Relaxed structures: RaHg2P2

In RaHg2P2, every Ra atom was replaced by Sr or Ba. Each began in the structure of RaHg2P2, and the atoms and the lattice relaxed within its symmetry.

SrHg2P2 (P-3m1), relaxed in PBEsol (VASP):
{"group": "P-3m1", "cell": {"a": 4.339, "c": 7.199}, "sites": [["Hg", "2d", "1/3", "2/3", 0.3455], ["P", "2d", "1/3", "2/3", 0.7466], ["Sr", "1a", 0, 0, 0]]}

BaHg2P2 (P-3m1), relaxed in r2SCAN (VASP):
{"group": "P-3m1", "cell": {"a": 4.436, "c": 7.608}, "sites": [["Ba", "1a", 0, 0, 0], ["Hg", "2d", "1/3", "2/3", 0.3476], ["P", "2d", "1/3", "2/3", 0.732]]}

BaHg2P2 (P-3m1), held on the lattice of RaHg2P2, relaxed in r2SCAN (VASP):
{"group": "P-3m1", "cell": {"a": 4.47, "c": 7.805}, "sites": [["Ba", "1a", 0, 0, 0], ["Hg", "2d", "1/3", "2/3", 0.3456], ["P", "2d", "1/3", "2/3", 0.7305]]}

BaHg2P2 (P-3m1), held on the lattice of RaHg2P2, relaxed in PBEsol (VASP):
{"group": "P-3m1", "cell": {"a": 4.422, "c": 7.652}, "sites": [["Ba", "1a", 0, 0, 0], ["Hg", "2d", "1/3", "2/3", 0.3498], ["P", "2d", "1/3", "2/3", 0.7313]]}
